Relaxed structures from a DFT study of C substituting for Si at the (101) twin boundary in MnP-type NiSi

They can include metastable forms and reference structures, such as a clean host or a free molecule. Learned potentials proposed many of the starting structures, and made any amorphous part.

A periodic cell (CNi112Si111), relaxed in r2SCAN with the first 40 atoms held:
224
Lattice="6.6893 7.5588 0 -6.6893 7.5588 0 0 0 26.6576" pbc="T T T"
Si -4.18 5.128 0.208
Si 2.509 5.129 0.208
Si -0.836 4.463 0.3
Ni -2.244 6.385 0.345
Ni 0.572 6.385 0.345
Ni 4.445 6.385 0.345
Si -0.836 12.023 0.3
Ni 0.572 13.943 0.345
Ni -2.636 4.137 1.7
Ni 0.964 4.137 1.699
Ni -2.636 11.696 1.7
Ni 0.964 11.696 1.699
Si 0.841 1.821 1.822
Ni -4.182 7.773 1.778
Ni 2.507 7.773 1.778
Si -2.514 9.378 1.822
Si 0.841 9.38 1.822
Si 4.175 9.378 1.822
Ni -0.835 7.816 1.908
Ni 5.854 7.816 1.908
Ni -0.835 4.036 24.75
Ni -0.835 11.595 24.75
Si -2.514 5.599 24.836
Si 0.841 5.6 24.835
Si 4.175 5.599 24.836
Si 0.841 13.159 24.835
Ni 2.507 3.994 24.88
Ni 2.507 11.553 24.88
Ni -5.725 7.917 24.958
Ni -2.636 7.916 24.958
Ni 0.964 7.916 24.958
Ni 4.053 7.916 24.958
Ni -2.244 2.605 26.313
Ni 0.572 2.605 26.313
Ni -2.244 10.165 26.313
Ni 0.572 10.164 26.313
Si -0.836 8.243 26.357
Si 5.853 8.243 26.357
Si -4.18 8.908 26.449
Si 2.509 8.908 26.449
Si -2.507 6.304 2.584
Si 0.833 6.303 2.585
Si 4.187 6.303 2.584
Si 0.833 13.862 2.586
Si -0.836 4.368 3.196
Si -0.836 11.93 3.197
Si 2.511 4.405 3.313
Si 2.509 11.964 3.319
Si -4.181 8.865 3.826
Si 2.514 8.866 3.826
Si -0.834 1.305 3.887
Si -0.835 8.863 3.884
Ni -2.502 2.87 4.031
Ni 0.833 2.869 4.029
Ni -2.502 10.428 4.025
Ni 0.832 10.429 4.027
Ni -4.179 6.613 4.134
Ni -0.839 6.576 4.138
Ni 2.515 6.613 4.13
Ni -0.835 14.137 4.142
Ni 0.857 8.226 5.444
Ni -0.832 4.374 5.504
Ni 2.523 4.37 5.539
Ni -5.84 8.224 5.463
Ni -2.519 8.222 5.452
Ni 4.181 8.23 5.467
Ni -0.834 11.936 5.506
Ni 2.512 11.937 5.548
Si -2.507 5.963 5.7
Si 0.846 5.952 5.665
Si 4.189 5.968 5.696
Si 0.839 13.519 5.69
Si -2.505 2.88 6.309
Si 0.848 2.868 6.3
Si -2.504 10.424 6.299
Si 0.837 10.429 6.298
Si -0.832 0.944 7.037
Si -4.17 8.502 7.046
Si -0.835 8.498 6.995
Si 2.518 8.525 7.035
Si -0.821 5.416 7.627
Si 2.513 5.404 7.639
Si -0.838 12.968 7.649
Si -4.169 5.418 7.664
Ni 0.859 6.995 7.745
Ni -5.854 6.997 7.795
Ni -2.5 6.992 7.826
Ni 4.177 7.001 7.823
Ni 2.523 3.142 7.883
Ni -0.816 3.153 7.87
Ni -0.833 10.709 7.855
Ni 2.494 10.711 7.887
Ni -2.454 4.827 9.211
Ni 0.837 4.754 9.206
Ni 4.162 4.806 9.19
Ni -0.82 8.502 9.22
Ni 0.852 12.339 9.194
Ni -4.162 8.49 9.308
Ni 2.509 8.526 9.308
Ni 5.841 8.504 9.308
Si 4.193 10.088 9.44
Si 0.851 2.492 9.513
Si -2.461 10.052 9.493
Si 0.773 10.077 9.559
Si -5.853 6.978 10.034
Si 0.813 6.992 9.951
Si 4.145 7.012 10.141
Si -2.391 7.084 10.171
Si -4.13 5.096 10.735
Si -0.851 12.619 10.729
Si -0.803 5.073 10.79
Si 2.501 5.06 10.766
Ni -2.493 3.567 11.422
Ni -2.528 11.175 11.414
Si -0.825 1.987 11.508
Si -4.101 9.543 11.5
Si 2.466 9.633 11.459
Ni 0.86 11.277 11.504
Ni 0.864 3.568 11.569
Ni -4.26 7.225 11.621
Ni 5.943 7.226 11.627
Ni 2.291 7.274 11.639
Ni -0.526 7.235 11.716
Ni -1.12 4.939 13.021
Ni -3.857 5.003 12.997
Ni 2.777 4.996 13.014
Si -2.448 6.912 12.99
Si 4.154 6.89 13.015
Ni -1.081 12.502 12.972
Si 0.852 13.758 13.07
Si 0.824 6.052 13.201
C 0.695 8.068 13.247
Si 0.736 10.131 13.392
Si 0.853 2.386 13.537
Si -2.553 3.069 13.618
Ni 2.603 8.712 13.644
Si -2.498 10.675 13.6
Ni -3.858 8.743 13.664
Ni 5.571 8.73 13.666
Ni -1.119 8.754 13.695
Ni -0.738 3.379 15.028
Ni 2.399 3.398 15.029
Ni -0.701 10.969 15.03
Ni 2.324 10.958 14.999
Ni -5.849 7.343 15.072
Ni 0.828 7.298 15.138
Si -0.837 13.298 15.127
Si -4.214 5.716 15.162
Si -0.863 5.692 15.198
Si 2.514 5.702 15.205
Ni -2.525 7.271 15.235
Ni 4.157 7.301 15.228
Si -0.848 1.234 15.908
Si -4.175 8.799 15.909
Si -0.864 8.801 15.93
Si 2.503 8.816 15.928
Si -2.539 3.179 16.51
Si -2.504 10.738 16.526
Si 0.83 3.144 16.631
Si 0.822 10.689 16.647
Si 0.824 13.818 17.141
Si -2.525 6.239 17.222
Si 0.829 6.228 17.184
Si 4.177 6.247 17.211
Ni -0.843 12.248 17.348
Ni -0.857 4.667 17.361
Ni 2.516 4.67 17.368
Ni 2.488 12.24 17.353
Ni 0.829 0.941 17.454
Ni -2.518 8.528 17.476
Ni 0.824 8.493 17.466
Ni 4.177 8.532 17.465
Ni -2.522 3.184 18.823
Ni -4.199 6.902 18.784
Ni -0.841 6.891 18.795
Ni 2.5 6.894 18.791
Ni 5.853 6.899 18.783
Ni -2.512 10.744 18.833
Ni 0.826 3.188 18.865
Ni 0.827 10.745 18.874
Si -0.845 1.602 19.017
Si -4.191 9.167 19.009
Si -0.845 9.154 19.025
Si 2.5 9.16 19.007
Si -0.85 4.687 19.634
Si 2.51 4.694 19.634
Si -0.841 12.253 19.624
Si 2.502 12.26 19.623
Si -2.516 6.626 20.358
Si 0.827 6.62 20.363
Si 4.183 6.626 20.358
Si 0.825 14.182 20.362
Si 0.831 2.158 20.975
Si -2.509 9.722 20.966
Si 0.831 9.714 20.976
Si 4.176 9.724 20.962
Ni -4.184 8.136 21.114
Ni 2.506 8.132 21.113
Ni -2.525 4.424 21.199
Ni 0.836 4.421 21.201
Ni -0.841 8.133 21.157
Ni 5.848 8.138 21.154
Ni -2.511 11.983 21.2
Ni 0.837 11.982 21.202
Ni -0.844 2.789 22.517
Ni -0.84 10.346 22.519
Ni -4.183 10.383 22.523
Ni 2.505 10.382 22.523
Ni -5.862 6.641 22.63
Ni -2.509 6.639 22.63
Ni 0.827 6.637 22.63
Ni 4.184 6.639 22.629
Si -4.186 5.076 22.829
Si -0.843 5.076 22.771
Si 2.507 5.076 22.827
Si -0.838 12.634 22.773
Si -4.182 8.179 23.342
Si 2.507 8.177 23.342
Si -0.838 8.143 23.465
Si 5.85 8.144 23.463
Si 0.83 2.522 24.071
Si -2.507 10.081 24.073
Si 0.831 10.079 24.073
Si 4.181 10.081 24.073

A periodic cell (CNi112Si111), relaxed in r2SCAN with the first 40 atoms held:
224
Lattice="6.6893 7.5588 0 -6.6893 7.5588 0 0 0 26.6576" pbc="T T T"
Si -4.18 5.128 0.208
Si 2.509 5.129 0.208
Si -0.836 4.463 0.3
Ni -2.244 6.385 0.345
Ni 0.572 6.385 0.345
Ni 4.445 6.385 0.345
Si -0.836 12.023 0.3
Ni 0.572 13.943 0.345
Ni -2.636 4.137 1.7
Ni 0.964 4.137 1.699
Ni -2.636 11.696 1.7
Ni 0.964 11.696 1.699
Si 0.841 1.821 1.822
Ni -4.182 7.773 1.778
Ni 2.507 7.773 1.778
Si -2.514 9.378 1.822
Si 0.841 9.38 1.822
Si 4.175 9.378 1.822
Ni -0.835 7.816 1.908
Ni 5.854 7.816 1.908
Ni -0.835 4.036 24.75
Ni -0.835 11.595 24.75
Si -2.514 5.599 24.836
Si 0.841 5.6 24.835
Si 4.175 5.599 24.836
Si 0.841 13.159 24.835
Ni 2.507 3.994 24.88
Ni 2.507 11.553 24.88
Ni -5.725 7.917 24.958
Ni -2.636 7.916 24.958
Ni 0.964 7.916 24.958
Ni 4.053 7.916 24.958
Ni -2.244 2.605 26.313
Ni 0.572 2.605 26.313
Ni -2.244 10.165 26.313
Ni 0.572 10.164 26.313
Si -0.836 8.243 26.357
Si 5.853 8.243 26.357
Si -4.18 8.908 26.449
Si 2.509 8.908 26.449
Si -2.506 6.303 2.587
Si 0.832 6.301 2.587
Si 4.183 6.303 2.585
Si 0.831 13.86 2.587
Si -0.836 4.367 3.199
Si -0.837 11.926 3.196
Si 2.508 4.402 3.317
Si 2.507 11.96 3.32
Si -4.183 8.858 3.831
Si 2.507 8.861 3.829
Si -0.836 1.302 3.885
Si -0.836 8.857 3.887
Ni -2.505 2.866 4.029
Ni 0.832 2.865 4.029
Ni -2.505 10.42 4.027
Ni 0.827 10.424 4.028
Ni -4.185 6.606 4.139
Ni -0.835 6.57 4.144
Ni 2.508 6.608 4.136
Ni -0.838 14.131 4.142
Ni -0.83 4.367 5.512
Ni 2.511 4.364 5.546
Ni -5.851 8.212 5.463
Ni -2.514 8.205 5.46
Ni 0.846 8.212 5.463
Ni 4.175 8.217 5.454
Ni -0.837 11.924 5.505
Ni 2.504 11.926 5.552
Si -2.506 5.944 5.693
Si 0.84 5.953 5.7
Si 4.182 5.953 5.692
Si 0.832 13.512 5.7
Si -2.507 2.859 6.3
Si 0.837 2.857 6.303
Si -2.507 10.404 6.292
Si 0.828 10.416 6.302
Si -4.186 8.483 7.036
Si -0.831 8.477 7.032
Si 2.511 8.497 7.034
Si 5.851 8.492 7.03
Si -0.852 12.948 7.64
Si -4.193 5.401 7.668
Si -0.828 5.393 7.655
Si 2.521 5.397 7.654
Ni -5.867 6.977 7.834
Ni -2.509 6.974 7.805
Ni 0.843 6.976 7.834
Ni 4.18 6.989 7.801
Ni -0.839 3.138 7.871
Ni 2.521 3.126 7.87
Ni -0.851 10.682 7.865
Ni 2.509 10.7 7.875
Ni -2.507 4.738 9.21
Ni 0.873 4.769 9.202
Ni -2.506 12.278 9.204
Ni 0.796 12.328 9.201
Ni -4.187 8.455 9.305
Ni -0.828 8.455 9.305
Ni 2.519 8.506 9.292
Ni 5.843 8.506 9.292
Si 0.844 2.482 9.438
Si 0.828 10.041 9.437
Si -2.508 10.024 9.496
Si 4.181 10.067 9.52
Si -2.508 6.93 10.052
Si -5.878 6.978 10.135
Si 0.859 6.977 10.135
Si 4.181 6.954 10.056
Si -4.21 5.014 10.742
Si -0.808 5.014 10.743
Si 2.543 5.096 10.777
Si -0.869 12.656 10.778
Ni 0.878 3.528 11.425
Ni 0.791 11.087 11.424
Si -0.84 1.986 11.511
Si -4.21 9.462 11.476
Si -0.809 9.461 11.475
Si 2.508 9.545 11.511
Ni -2.51 3.582 11.602
Ni -4.101 7.152 11.638
Ni -0.917 7.152 11.639
Ni 2.588 7.253 11.598
Ni 5.772 7.254 11.6
Ni -2.508 11.071 11.584
Ni -0.522 4.935 12.986
Ni 2.462 4.868 13.037
Si -5.947 6.796 13.049
Si 0.931 6.794 13.05
Ni -0.785 12.428 13.037
Ni 2.192 12.495 12.985
Si -2.51 6.083 13.082
Si -2.509 9.622 13.479
C -2.507 11.61 13.486
Si 0.884 3.1 13.637
Si 4.18 9.852 13.552
Si 0.79 10.658 13.636
Ni -0.524 1.179 13.668
Ni -4.505 8.683 13.661
Ni -0.512 8.683 13.661
Ni 2.195 8.737 13.668
Ni -0.928 3.427 15.014
Ni 2.773 3.438 14.985
Ni -2.509 7.337 15.044
Ni -1.101 10.998 14.984
Ni 2.599 10.985 15.016
Si -4.194 5.744 15.138
Si -0.826 5.744 15.138
Si 2.566 5.799 15.143
Ni 4.18 7.403 15.096
Si -0.896 13.359 15.144
Ni -5.864 7.307 15.244
Ni 0.845 7.306 15.244
Si -0.835 1.283 15.909
Si -4.175 8.804 15.898
Si -0.841 8.804 15.897
Si 2.508 8.842 15.91
Si 0.884 3.219 16.495
Si 0.787 10.779 16.496
Si -2.508 3.179 16.614
Si -2.507 10.695 16.714
Si -2.508 6.257 17.131
Si 4.181 6.312 17.117
Si 0.845 6.264 17.21
Si 0.827 13.823 17.209
Ni -0.824 4.702 17.341
Ni 2.529 4.716 17.347
Ni -0.856 12.275 17.347
Ni 2.497 12.262 17.34
Ni 0.844 1.007 17.453
Ni -2.507 8.499 17.46
Ni 0.827 8.566 17.453
Ni 4.183 8.555 17.477
Ni 0.853 3.21 18.816
Ni -4.177 6.915 18.775
Ni -0.841 6.911 18.779
Ni 2.515 6.927 18.778
Ni 5.845 6.924 18.782
Ni 0.814 10.769 18.816
Ni -2.509 3.216 18.861
Ni -2.509 10.766 18.905
Si -0.828 1.63 19.01
Si -4.181 9.175 19.012
Si -0.839 9.167 19.026
Si 2.498 9.196 18.998
Si -0.829 4.708 19.614
Si 2.507 4.729 19.623
Si -0.835 12.282 19.627
Si 2.502 12.273 19.61
Si -5.857 6.644 20.351
Si -2.506 6.637 20.354
Si 0.833 6.644 20.352
Si 4.183 6.646 20.36
Si 0.838 2.182 20.956
Si -2.507 9.724 20.99
Si 0.834 9.741 20.956
Si 4.183 9.732 20.965
Ni -4.184 8.143 21.113
Ni 2.506 8.154 21.107
Ni 5.857 8.155 21.147
Ni -2.514 4.435 21.19
Ni 0.842 4.441 21.191
Ni -0.831 8.144 21.155
Ni -2.514 11.998 21.203
Ni 0.842 12 21.19
Ni -0.836 2.797 22.514
Ni 2.504 2.831 22.524
Ni -0.834 10.355 22.519
Ni 2.506 10.391 22.52
Ni -5.859 6.646 22.626
Ni -2.504 6.642 22.624
Ni 0.829 6.646 22.627
Ni 4.185 6.647 22.628
Si -4.181 5.082 22.826
Si -0.837 5.08 22.77
Si 2.506 5.083 22.828
Si -0.835 12.641 22.772
Si -4.182 8.181 23.341
Si 2.507 8.182 23.338
Si -0.836 8.146 23.463
Si 5.854 8.148 23.458
Si 0.83 2.522 24.072
Si -2.506 10.083 24.072
Si 0.834 10.081 24.072
Si 4.183 10.083 24.071

A slab (CNi112Si111), relaxed in r2SCAN with the first 40 atoms held:
224
Lattice="6.6893 7.5588 0 -6.6893 7.5588 0 0 0 38.27" pbc="T T F"
Ni -0.835 4.032 16.086
Ni -0.835 11.591 16.086
Ni 2.51 3.987 16.232
Si -2.513 5.596 16.167
Si 0.843 5.596 16.166
Si 4.176 5.596 16.167
Ni 2.51 11.546 16.232
Si 0.843 13.155 16.166
Ni -5.717 7.916 16.297
Ni -2.641 7.917 16.297
Ni 0.972 7.916 16.297
Ni 4.048 7.916 16.297
Ni -2.233 2.606 17.647
Ni 0.563 2.605 17.648
Ni -2.233 10.165 17.647
Ni 0.563 10.163 17.648
Si -0.835 8.24 17.679
Si 5.854 8.24 17.679
Si -4.179 8.942 17.774
Si 2.51 8.942 17.774
Si -4.178 5.164 18.203
Si 2.511 5.164 18.203
Si -0.835 4.461 18.295
Ni -2.232 6.383 18.331
Ni 0.562 6.382 18.329
Ni 4.457 6.383 18.331
Si -0.835 12.02 18.295
Ni 0.562 13.941 18.329
Ni -2.638 4.144 19.686
Ni 0.971 4.143 19.681
Ni -2.638 11.704 19.686
Ni 0.971 11.702 19.681
Si 0.845 1.825 19.814
Ni -4.18 7.777 19.752
Ni 2.509 7.777 19.752
Si -2.514 9.383 19.81
Si 0.845 9.383 19.814
Si 4.175 9.383 19.81
Ni -0.833 7.823 19.89
Ni 5.856 7.823 19.89
Ni -0.836 3.484 6.493
Ni 2.509 3.481 6.496
Si -4.181 5.721 6.548
Si 2.511 5.722 6.549
Ni -5.85 7.28 6.548
Ni -2.513 7.28 6.549
Ni 0.842 7.28 6.548
Ni 4.18 7.28 6.549
Ni -0.836 11.04 6.493
Ni 2.509 11.039 6.496
Si -0.836 5.727 6.551
Si -0.835 13.283 6.55
Si -0.836 1.275 7.085
Si -4.182 8.833 7.094
Si -0.836 8.832 7.086
Si 2.51 8.833 7.094
Si -2.506 3.149 7.88
Si 0.835 3.148 7.88
Si -2.506 10.707 7.88
Si 0.835 10.706 7.88
Si -2.507 6.268 8.539
Si 0.837 6.268 8.538
Si 4.184 6.268 8.539
Si 0.836 13.827 8.538
Ni -0.835 4.717 8.748
Ni 2.51 4.717 8.748
Ni -0.835 12.275 8.749
Ni 2.509 12.276 8.748
Ni 0.831 0.975 8.788
Ni -2.503 8.534 8.788
Ni 0.832 8.534 8.788
Ni 4.188 8.534 8.788
Ni -4.181 6.922 10.15
Ni 2.51 6.922 10.15
Ni -2.508 3.211 10.178
Ni 0.835 3.212 10.178
Ni -0.835 6.92 10.156
Ni 5.854 6.92 10.156
Ni -2.508 10.77 10.178
Ni 0.836 10.77 10.178
Si -0.837 1.619 10.32
Si -4.182 9.184 10.303
Si -0.837 9.178 10.319
Si 2.509 9.183 10.303
Si -0.834 4.714 10.988
Si 2.511 4.719 10.983
Si -0.834 12.273 10.988
Si 2.511 12.278 10.983
Si -5.854 6.638 11.705
Si -2.505 6.638 11.704
Si 0.835 6.638 11.704
Si 4.184 6.638 11.705
Si 0.837 2.176 12.283
Si -2.505 9.734 12.283
Si 0.837 9.735 12.282
Si 4.184 9.734 12.283
Ni -4.18 8.158 12.445
Ni 2.51 8.158 12.445
Ni -0.834 8.156 12.487
Ni 5.856 8.156 12.488
Ni -2.512 4.431 12.55
Ni 0.845 4.431 12.551
Ni -2.512 11.989 12.55
Ni 0.845 11.99 12.551
Ni -0.836 2.787 13.849
Ni -0.836 10.346 13.848
Ni -4.18 10.383 13.854
Ni 2.509 10.383 13.854
Ni -5.858 6.643 13.976
Ni -2.504 6.643 13.975
Ni 0.832 6.643 13.975
Ni 4.186 6.643 13.975
Si -0.836 5.077 14.112
Si -0.836 12.636 14.112
Si -4.18 5.074 14.173
Si 2.51 5.074 14.173
Si -4.18 8.181 14.673
Si 2.51 8.181 14.673
Si -0.835 8.146 14.798
Si 5.854 8.145 14.798
Si 0.834 2.522 15.405
Si -2.506 10.081 15.405
Si 0.834 10.081 15.405
Si 4.183 10.081 15.405
Si -2.501 6.311 20.573
Si 0.833 6.305 20.569
Si 4.181 6.311 20.573
Si 0.833 13.868 20.573
Si -0.834 4.37 21.181
Si -0.834 11.936 21.179
Si 2.508 4.406 21.305
Si 2.509 11.973 21.303
Si -4.173 8.865 21.808
Si 2.504 8.861 21.805
Si -0.843 1.308 21.866
Si -0.828 8.864 21.863
Ni -2.511 2.87 22.007
Ni 0.832 2.869 22
Ni -2.497 10.429 22.007
Ni 0.832 10.433 22
Ni -4.177 6.616 22.125
Ni -0.828 6.573 22.132
Ni 2.501 6.609 22.127
Ni -0.839 14.139 22.131
Ni -5.846 8.218 23.429
Ni -2.49 8.214 23.434
Ni 0.844 8.214 23.443
Ni 4.155 8.215 23.435
Ni -0.83 4.374 23.494
Ni 2.507 4.375 23.535
Ni -0.828 11.94 23.492
Ni 2.505 11.941 23.534
Si -2.499 5.95 23.678
Si 0.837 5.961 23.708
Si 4.179 5.951 23.678
Si 0.837 13.528 23.692
Si -2.522 2.857 24.271
Si 0.835 2.856 24.267
Si -2.49 10.415 24.271
Si 0.835 10.419 24.264
Si -4.174 8.492 24.972
Si -0.813 8.494 25.016
Si 2.49 8.501 25.021
Si 5.85 8.486 24.969
Si -0.826 12.974 25.639
Si -4.191 5.423 25.653
Si -0.831 5.393 25.651
Si 2.505 5.401 25.665
Ni -0.849 3.142 25.819
Ni 2.523 3.145 25.825
Ni -5.855 6.99 25.843
Ni -2.491 6.99 25.771
Ni 4.165 6.99 25.771
Ni -0.816 10.717 25.843
Ni 2.488 10.721 25.849
Ni 0.835 6.972 25.858
Ni -2.528 4.742 27.207
Ni 0.838 4.763 27.238
Ni -4.154 8.443 27.218
Ni 5.83 8.444 27.218
Ni -2.481 12.301 27.206
Si 0.837 2.462 27.333
Ni -0.773 8.472 27.296
Ni 2.45 8.472 27.297
Ni 0.837 12.381 27.251
Si -2.454 10.05 27.403
Si 0.837 10.098 27.448
Si 4.129 10.051 27.403
Si -2.491 6.932 28.004
Si 4.169 6.932 28.005
Si 0.838 6.949 28.238
Si -5.852 7.014 28.218
Si -0.859 5.029 28.804
Si 2.537 5.029 28.803
Si -4.161 5.068 28.848
Si -0.852 12.627 28.85
Si -0.918 1.961 29.176
Si -4.096 9.518 29.175
Ni 0.839 3.425 29.425
Si -0.826 9.524 29.385
Si 2.499 9.523 29.39
Ni 0.838 11.105 29.487
Ni -2.5 3.531 29.635
Ni -2.516 11.09 29.636
Ni -1.089 7.18 29.751
Ni 2.764 7.178 29.751
Ni -3.906 7.297 29.751
Ni 5.584 7.299 29.751
Ni -0.383 4.861 31.028
Ni 2.062 4.861 31.026
Si -2.488 5.682 31.012
Si 4.167 5.682 31.012
Ni -0.378 12.743 31.038
Ni 2.057 12.742 31.037
Si 0.838 6.916 31.095
Si -5.85 7.278 31.076
Si -2.519 8.931 31.17
Si 4.199 8.935 31.17
Ni -0.321 1.885 31.252
Ni -4.687 9.448 31.253
C 0.839 3.405 31.392
Ni -0.336 8.903 31.454
Ni 2.018 8.897 31.462
Si 0.845 10.859 31.783

A slab (CNi112Si111), relaxed in r2SCAN with the first 40 atoms held:
224
Lattice="6.6893 7.5588 0 -6.6893 7.5588 0 0 0 38.27" pbc="T T F"
Ni -0.835 4.032 16.086
Ni -0.835 11.591 16.086
Ni 2.51 3.987 16.232
Si -2.513 5.596 16.167
Si 0.843 5.596 16.166
Si 4.176 5.596 16.167
Ni 2.51 11.546 16.232
Si 0.843 13.155 16.166
Ni -5.717 7.916 16.297
Ni -2.641 7.917 16.297
Ni 0.972 7.916 16.297
Ni 4.048 7.916 16.297
Ni -2.233 2.606 17.647
Ni 0.563 2.605 17.648
Ni -2.233 10.165 17.647
Ni 0.563 10.163 17.648
Si -0.835 8.24 17.679
Si 5.854 8.24 17.679
Si -4.179 8.942 17.774
Si 2.51 8.942 17.774
Si -4.178 5.164 18.203
Si 2.511 5.164 18.203
Si -0.835 4.461 18.295
Ni -2.232 6.383 18.331
Ni 0.562 6.382 18.329
Ni 4.457 6.383 18.331
Si -0.835 12.02 18.295
Ni 0.562 13.941 18.329
Ni -2.638 4.144 19.686
Ni 0.971 4.143 19.681
Ni -2.638 11.704 19.686
Ni 0.971 11.702 19.681
Si 0.845 1.825 19.814
Ni -4.18 7.777 19.752
Ni 2.509 7.777 19.752
Si -2.514 9.383 19.81
Si 0.845 9.383 19.814
Si 4.175 9.383 19.81
Ni -0.833 7.823 19.89
Ni 5.856 7.823 19.89
Ni -2.075 7.093 6.548
Ni -5.851 7.427 6.545
Ni 2.447 11.15 6.494
Ni -0.775 11.151 6.493
Si -0.599 5.354 6.58
Si 2.273 5.355 6.579
Si -4.08 5.875 6.567
Ni 3.749 7.093 6.551
Ni 0.838 7.162 6.554
Si -0.934 13.435 6.567
Si -3.822 8.549 6.896
Si 5.498 8.55 6.889
Si -0.687 8.9 6.928
Si 2.359 8.899 6.928
Ni -0.438 3.108 6.959
Ni 2.113 3.108 6.96
Si -2.512 3.104 7.827
Si -2.503 10.664 7.83
Si 0.835 10.74 7.914
C 0.836 3.347 8.305
Ni 0.836 1.351 8.539
Si 0.836 13.98 8.513
Si -2.386 6.185 8.572
Si 4.064 6.186 8.574
Si 0.836 6.258 8.595
Ni -4.187 4.785 8.71
Ni -2.338 8.474 8.749
Ni 4.023 8.475 8.747
Ni -0.827 12.342 8.712
Ni -0.739 4.606 8.846
Ni 2.414 4.608 8.846
Ni 0.83 8.534 8.782
Ni -2.552 3.197 10.147
Ni -4.133 6.929 10.097
Ni 5.807 6.925 10.104
Si -0.888 1.609 10.245
Ni 0.837 3.177 10.205
Ni -0.798 6.888 10.188
Ni 2.471 6.892 10.181
Si -4.128 9.173 10.235
Ni -2.464 10.755 10.151
Ni 0.836 10.79 10.184
Si -0.804 9.164 10.346
Si 2.475 9.17 10.328
Si -4.181 4.735 10.957
Si -0.831 12.286 10.964
Si -0.853 4.682 11.06
Si 2.529 4.69 11.057
Si -2.495 6.634 11.714
Si 4.174 6.632 11.714
Si -5.854 6.665 11.655
Si 0.836 6.597 11.757
Si 0.836 2.142 12.283
Si -2.494 9.734 12.268
Si 0.837 9.746 12.299
Si 4.174 9.736 12.264
Ni -4.167 8.155 12.419
Ni -0.825 8.15 12.502
Ni 2.504 8.152 12.457
Ni 5.843 8.154 12.458
Ni 0.847 12.015 12.526
Ni -2.549 4.43 12.56
Ni 0.843 4.392 12.582
Ni -2.475 11.987 12.561
Ni -0.845 2.781 13.842
Ni -4.171 10.377 13.848
Ni -0.835 10.351 13.851
Ni 2.508 10.386 13.856
Ni -5.855 6.648 13.951
Ni -2.506 6.648 13.98
Ni 0.83 6.64 14.004
Ni 4.186 6.647 13.98
Si -0.846 5.073 14.114
Si -0.823 12.646 14.12
Si -4.19 5.082 14.181
Si 2.517 5.068 14.175
Si -4.181 8.18 14.661
Si 2.51 8.185 14.681
Si -0.836 8.149 14.807
Si 5.856 8.143 14.783
Si 0.834 2.521 15.398
Si -2.507 10.081 15.405
Si 0.834 10.083 15.407
Si 4.185 10.08 15.406
Si -2.505 6.311 20.572
Si 0.833 6.308 20.57
Si 4.184 6.311 20.572
Si 0.834 13.867 20.57
Si -0.834 4.372 21.178
Si -0.834 11.931 21.178
Si 2.508 4.409 21.302
Si 2.508 11.967 21.302
Si -4.18 8.863 21.81
Si 2.509 8.863 21.81
Si -0.835 1.306 21.867
Si -0.835 8.865 21.867
Ni -2.504 2.87 22.009
Ni 0.832 2.871 22.004
Ni -2.504 10.429 22.01
Ni 0.832 10.43 22.005
Ni -4.183 6.613 22.123
Ni -0.834 6.577 22.129
Ni 2.506 6.613 22.124
Ni -0.834 14.136 22.128
Ni -5.846 8.219 23.443
Ni -2.512 8.217 23.439
Ni 0.843 8.219 23.444
Ni 4.177 8.217 23.439
Ni -0.829 4.378 23.49
Ni 2.505 4.379 23.531
Ni -0.828 11.937 23.49
Ni 2.505 11.937 23.531
Si -2.505 5.951 23.669
Si 0.837 5.967 23.692
Si 4.184 5.951 23.669
Si 0.837 13.526 23.692
Si -2.506 2.861 24.275
Si 0.835 2.862 24.274
Si -2.506 10.42 24.275
Si 0.834 10.421 24.274
Si -0.828 0.94 25.005
Si -4.185 8.505 25.011
Si -0.829 8.499 25.006
Si 2.504 8.504 25.01
Si -4.188 5.415 25.646
Si -0.83 5.407 25.632
Si 2.501 5.415 25.646
Si -0.829 12.965 25.632
Ni -0.837 3.152 25.838
Ni 2.509 3.155 25.844
Ni -5.855 6.989 25.839
Ni -2.508 6.995 25.759
Ni 0.834 6.989 25.839
Ni 4.182 6.995 25.758
Ni -0.837 10.711 25.838
Ni 2.509 10.714 25.844
Ni -2.505 4.742 27.178
Ni 4.184 4.742 27.178
Ni 0.836 4.796 27.214
Ni 0.837 12.354 27.214
Ni -4.193 8.474 27.277
Ni -0.821 8.474 27.277
Ni 2.496 8.474 27.277
Ni 5.869 8.474 27.276
Si 0.837 2.509 27.406
Si -2.508 10.058 27.444
Si 0.837 10.068 27.406
Si 4.182 10.057 27.443
Si -2.506 6.925 27.982
Si 4.183 6.925 27.981
Si -5.852 6.982 28.2
Si 0.837 6.982 28.2
Si -4.161 5.04 28.79
Si -0.853 5.039 28.792
Si 2.528 5.04 28.789
Si -0.852 12.598 28.791
Si -0.847 1.983 29.341
Si -4.171 9.541 29.349
Si -0.846 9.543 29.344
Si 2.519 9.541 29.347
Ni 0.837 3.506 29.449
Ni 0.838 11.065 29.449
Ni -2.509 3.544 29.618
Ni -2.509 11.103 29.617
Ni -3.93 7.232 29.694
Ni -1.085 7.234 29.694
Ni 2.76 7.233 29.693
Ni 5.604 7.234 29.693
Ni -0.412 5.071 30.996
Ni 2.09 5.072 30.994
Si -2.506 5.747 30.985
Si 4.183 5.748 30.985
Si 0.838 7.019 31.05
Ni -0.413 12.63 30.995
Ni 2.089 12.631 30.995
Si -5.853 7.019 31.05
Si -2.505 8.934 31.166
Si 4.185 8.934 31.165
Ni -0.339 1.405 31.417
Ni -4.668 8.955 31.428
Ni -0.34 8.961 31.419
Ni 2.021 8.958 31.426
Si 0.846 3.301 31.796
Si 0.841 10.859 31.796
